Relaxed structures from a DFT study of anatase TiO2 with 2 Sc for Ti and 2 Ta for Ti in 8 formula units; lowest arrangement found, stress-free

They can include metastable forms, forms that only their symmetry keeps from distorting, and reference structures, such as a clean host or a free molecule. Many lattices were held, and may come from another functional. Learned potentials proposed many of the starting structures, and made any amorphous part.

A crystal, started in the anatase structure (ScTaTi2O8), loosely relaxed in PBEsol with the lattice free:
{"group": "P222_1", "cell": {"a": 5.43, "b": 5.437, "c": 9.902}, "sites": [["O", "4e", 0.0121, 0.2611, 0.0515], ["O", "4e", 0.2473, 0.4968, 0.7899], ["O", "4e", 0.2483, 0.005, 0.2861], ["O", "4e", 0.4953, 0.2601, 0.9513], ["Sc", "2a", 0.2405, 0, 0.5], ["Ta", "2d", 0.5, 0.2442, 0.75], ["Ti", "2b", 0.2452, 0.5, 0], ["Ti", "2c", 0, 0.2567, 0.25]]}

A crystal, started in the anatase structure (ScTaTi2O8), loosely relaxed in PBEsol with the lattice free:
{"group": "C2", "cell": {"a": 9.894, "b": 5.435, "c": 5.441, "beta": 90.21}, "sites": [["O", "4c", 0.0502, 0.2488, 0.2562], ["O", "4c", 0.0511, 0.7597, 0.7427], ["O", "4c", 0.208, 0.0042, 0.499], ["O", "4c", 0.2153, 0.5032, 0.9992], ["Sc", "2a", 0, 0.5052, 0], ["Ta", "2b", 0, 0.0056, 0.5], ["Ti", "4c", 0.2499, 0.7443, 0.7586]]}

A crystal, started in the anatase structure (16 O, 2 Sc, 2 Ta and 4 Ti atoms), loosely relaxed in PBEsol with the lattice free:
24
Lattice="3.8456 3.8485 -0.004 3.8418 -3.8447 -0.0056 0.0119 -0.002 -9.8916" pbc="T T T"
O 3.887 -1.897 -9.598
O 3.889 1.947 -9.521
O 7.665 -0.019 -7.969
O 3.881 0.068 -7.963
Sc 3.829 -1.899 -7.497
Ta 3.878 1.947 -7.511
O 1.988 1.931 -6.955
O 5.718 1.965 -6.936
O 3.862 1.926 -5.373
O 3.845 -1.92 -5.326
Ta 5.755 -1.927 -4.917
Ti 5.794 1.898 -4.91
O 1.933 -0.007 -4.585
O 5.778 0.019 -4.602
O 5.797 -1.841 -2.956
O 5.778 1.847 -2.991
Sc 1.944 -0.022 -2.447
Ti 5.787 0.036 -2.407
O 3.927 0 -2.008
O 7.648 0.006 -2.008
O 1.945 0.022 -0.361
O 5.787 0.046 -0.445
Ti 3.904 -3.779 -0.088
Ti 3.877 -0.018 -0.088

A crystal, started in the anatase structure (16 O, 2 Sc, 2 Ta and 4 Ti atoms), loosely relaxed in PBEsol with the lattice free:
24
Lattice="3.8456 3.8535 0.004 3.8464 -3.8544 0.0142 -0.0225 0.0123 -9.8833" pbc="T T T"
O 3.838 -1.911 -9.551
O 3.825 1.925 -9.577
O 3.814 -0.063 -7.97
O 3.812 -3.775 -7.932
Ti 3.875 -1.894 -7.417
Sc 3.822 1.916 -7.431
O 5.667 -1.922 -7.003
O 1.97 -1.918 -6.932
O 3.79 -1.872 -5.394
O 3.887 1.963 -5.344
Ta 1.906 -1.892 -4.912
Sc 5.749 -1.89 -4.91
O 1.925 -0.011 -4.371
O 5.764 0.082 -4.377
O 1.927 -1.904 -2.811
O 5.779 -1.891 -2.74
Ti 5.735 0.116 -2.432
Ti 1.963 0.171 -2.444
O 3.85 -3.801 -2.029
O 3.853 0.031 -2.024
O 1.939 -0.005 -0.43
O 5.756 0.014 -0.421
Ti 3.84 -0.06 0.003
Ta 3.844 3.813 -0.029

A crystal, started in the anatase structure (ScTaTi2O8), relaxed in PBEsol with the lattice free:
{"group": "P-1", "cell": {"a": 5.441, "b": 5.442, "c": 9.885, "alpha": 89.98, "beta": 89.69, "gamma": 89.97}, "sites": [["O", "2i", 0.125, 0.3761, 0.6517], ["O", "2i", 0.1253, 0.8759, 0.5811], ["O", "2i", 0.1337, 0.8786, 0.1842], ["O", "2i", 0.1344, 0.3673, 0.0827], ["O", "2i", 0.3757, 0.1266, 0.341], ["O", "2i", 0.3767, 0.6262, 0.4194], ["O", "2i", 0.3788, 0.6316, 0.8172], ["O", "2i", 0.3795, 0.1156, 0.9223], ["Sc", "2i", 0.1235, 0.3757, 0.8683], ["Ta", "2i", 0.3732, 0.1283, 0.1342], ["Ti", "2i", 0.1112, 0.8604, 0.3836], ["Ti", "2i", 0.378, 0.6306, 0.6159]]}

A crystal, started in the anatase structure (ScTaTi2O8), relaxed in r2SCAN+rVV10 with the lattice free:
{"group": "P-1", "cell": {"a": 5.446, "b": 5.447, "c": 9.864, "alpha": 89.99, "beta": 89.65, "gamma": 89.99}, "sites": [["O", "2i", 0.125, 0.3763, 0.6512], ["O", "2i", 0.1255, 0.8762, 0.5814], ["O", "2i", 0.1337, 0.8786, 0.1836], ["O", "2i", 0.1343, 0.3668, 0.0836], ["O", "2i", 0.3754, 0.1261, 0.3413], ["O", "2i", 0.3766, 0.6259, 0.4191], ["O", "2i", 0.3793, 0.6319, 0.8177], ["O", "2i", 0.3801, 0.1157, 0.9218], ["Sc", "2i", 0.1239, 0.3757, 0.8684], ["Ta", "2i", 0.3729, 0.1281, 0.1343], ["Ti", "2i", 0.1121, 0.8609, 0.3835], ["Ti", "2i", 0.3772, 0.6299, 0.6161]]}

A crystal, started in the anatase structure (ScTaTi2O8), relaxed in LDA with the lattice free:
{"group": "P-1", "cell": {"a": 5.394, "b": 5.394, "c": 9.82, "alpha": 89.81, "beta": 89.93, "gamma": 89.91}, "sites": [["O", "2i", 0.1246, 0.1242, 0.6516], ["O", "2i", 0.1261, 0.6234, 0.581], ["O", "2i", 0.1315, 0.6224, 0.1837], ["O", "2i", 0.1317, 0.1341, 0.0824], ["O", "2i", 0.3739, 0.3744, 0.3413], ["O", "2i", 0.3763, 0.8742, 0.419], ["O", "2i", 0.3783, 0.867, 0.8162], ["O", "2i", 0.3833, 0.3798, 0.9223], ["Sc", "2i", 0.1244, 0.1231, 0.8682], ["Ta", "2i", 0.3718, 0.373, 0.1342], ["Ti", "2i", 0.121, 0.6303, 0.3838], ["Ti", "2i", 0.3692, 0.8795, 0.6161]]}
